Relaxed surfaces of Sc2Zr (C2/m)

Miller indices refer to the conventional cell with roughly a = 11.9 Å, b = 3.3 Å, c = 7.7 Å, beta = 103.4°. A slab's termination, or an adsorbate's site, needn't be the most stable one. Unless it was free, the lattice is the bulk crystal's, which may come from another functional.

A (20-1) slab (8 Sc and 4 Zr atoms, net moment 2.2 μB), relaxed in r2SCAN:
12
Lattice="3.2898 0 0 1.6449 8.5223 0 0 0 22.9332" pbc="T T F"
Sc 1.645 3.799 7.596
Sc 3.29 0.883 7.681
Zr 3.29 6.638 7.735
Sc 1.645 7.585 10.145
Zr 1.645 1.865 10.182
Sc 3.29 4.692 10.159
Sc 3.29 0.92 12.774
Zr 1.645 3.747 12.751
Sc 3.29 6.55 12.788
Zr 1.645 7.496 15.199
Sc 1.645 1.814 15.338
Sc 3.29 4.73 15.252

A (20-1) slab with O added as an adsorbate (1 O, 16 Sc and 8 Zr atoms, net moment 4.7 μB), relaxed in r2SCAN with the first 12 atoms held:
25
Lattice="6.5796 0 0 1.6449 8.5223 0 0 0 22.9332" pbc="T T F"
Sc 1.645 3.799 6.346
Sc 4.935 3.799 6.346
Sc 3.29 0.883 6.431
Sc 6.58 0.883 6.431
Zr 3.29 6.638 6.485
Zr 6.58 6.638 6.485
Zr 1.645 1.865 8.932
Zr 4.935 1.865 8.932
Sc 3.29 4.692 8.909
Sc 6.58 4.692 8.909
Sc 1.645 7.585 8.895
Sc 4.935 7.585 8.895
Zr 1.646 3.755 11.408
Sc 3.269 0.907 11.522
Sc 6.605 0.924 11.504
Zr 4.932 3.764 11.552
Sc 3.286 6.535 11.57
Sc 6.582 6.549 11.576
Zr 1.657 7.598 13.947
Sc 4.95 1.723 13.957
Zr 4.916 7.49 14.015
Sc 1.632 1.818 14.082
Sc 3.274 4.725 14.105
Sc 6.595 4.724 14.106
O 1.644 3.722 14.708

A (20-1) slab with O added as an adsorbate (1 O, 16 Sc and 8 Zr atoms, net moment 3.2 μB), relaxed in r2SCAN with the first 12 atoms held:
25
Lattice="6.5796 0 0 1.6449 8.5223 0 0 0 22.9332" pbc="T T F"
Sc 1.645 3.799 6.346
Sc 4.935 3.799 6.346
Sc 3.29 0.883 6.431
Sc 6.58 0.883 6.431
Zr 3.29 6.638 6.485
Zr 6.58 6.638 6.485
Zr 1.645 1.865 8.932
Zr 4.935 1.865 8.932
Sc 3.29 4.692 8.909
Sc 6.58 4.692 8.909
Sc 1.645 7.585 8.895
Sc 4.935 7.585 8.895
Zr 1.664 3.741 11.473
Zr 4.914 3.749 11.468
Sc 6.588 6.577 11.472
Sc 3.286 0.916 11.554
Sc 6.578 0.941 11.572
Sc 3.28 6.508 11.555
Sc 6.579 4.748 13.872
Zr 4.958 7.444 13.898
Zr 1.614 7.439 13.961
Sc 4.842 1.837 14.249
Sc 3.281 4.587 14.152
Sc 1.734 1.829 14.258
O 3.286 2.776 15.063

A (20-1) slab with O added as an adsorbate (1 O, 16 Sc and 8 Zr atoms, net moment 2.6 μB), relaxed in r2SCAN with the first 12 atoms held:
25
Lattice="6.5796 0 0 1.6449 8.5223 0 0 0 22.9332" pbc="T T F"
Sc 1.645 3.799 6.346
Sc 4.935 3.799 6.346
Sc 3.29 0.883 6.431
Sc 6.58 0.883 6.431
Zr 3.29 6.638 6.485
Zr 6.58 6.638 6.485
Zr 1.645 1.865 8.932
Zr 4.935 1.865 8.932
Sc 3.29 4.692 8.909
Sc 6.58 4.692 8.909
Sc 1.645 7.585 8.895
Sc 4.935 7.585 8.895
Sc 3.287 0.922 11.498
Sc 6.583 0.924 11.537
Zr 1.637 3.743 11.518
Zr 4.941 3.746 11.519
Sc 3.304 6.55 11.502
Sc 6.567 6.534 11.538
Zr 1.669 7.443 13.847
Sc 3.276 4.757 13.984
Zr 4.902 7.444 14.018
Sc 1.602 1.814 14.147
Sc 4.982 1.816 14.137
Sc 6.587 4.698 14.067
O 3.297 0.888 14.638
